Relaxed crystal structures

NaLa5Te8 (I-4), relaxed in r2SCAN:
{"group": "I-4", "cell": {"a": 9.708, "c": 9.774}, "sites": [["Na", "2a", 0, 0, 0], ["La", "2c", 0, 0.5, 0.25], ["La", "8g", 0.1277, 0.2532, 0.6289], ["Te", "8g", 0.0743, 0.3238, 0.9526], ["Te", "8g", 0.0753, 0.1791, 0.31]]}

MgHg2Cd2Te5 (Cm), relaxed in r2SCAN:
{"group": "Cm", "cell": {"a": 24.039, "b": 4.637, "c": 6.532, "beta": 105.77}, "sites": [["Mg", "2a", 0, 0, 0], ["Cd", "2a", 0.1996, 0, 0.2024], ["Cd", "2a", 0.4009, 0, 0.4029], ["Hg", "2a", 0.5996, 0, 0.6018], ["Hg", "2a", 0.8008, 0, 0.8034], ["Te", "2a", 0.0986, 0, 0.3478], ["Te", "2a", 0.3003, 0, 0.5506], ["Te", "2a", 0.4998, 0, 0.7603], ["Te", "2a", 0.7001, 0, 0.9527], ["Te", "2a", 0.902, 0, 0.1534]]}

NaLa5Te8 (I-4), relaxed in PBEsol:
{"group": "I-4", "cell": {"a": 9.521, "c": 9.583}, "sites": [["Na", "2a", 0, 0, 0], ["La", "2c", 0, 0.5, 0.25], ["La", "8g", 0.1271, 0.2523, 0.6292], ["Te", "8g", 0.0767, 0.3268, 0.9559], ["Te", "8g", 0.0782, 0.1758, 0.3065]]}
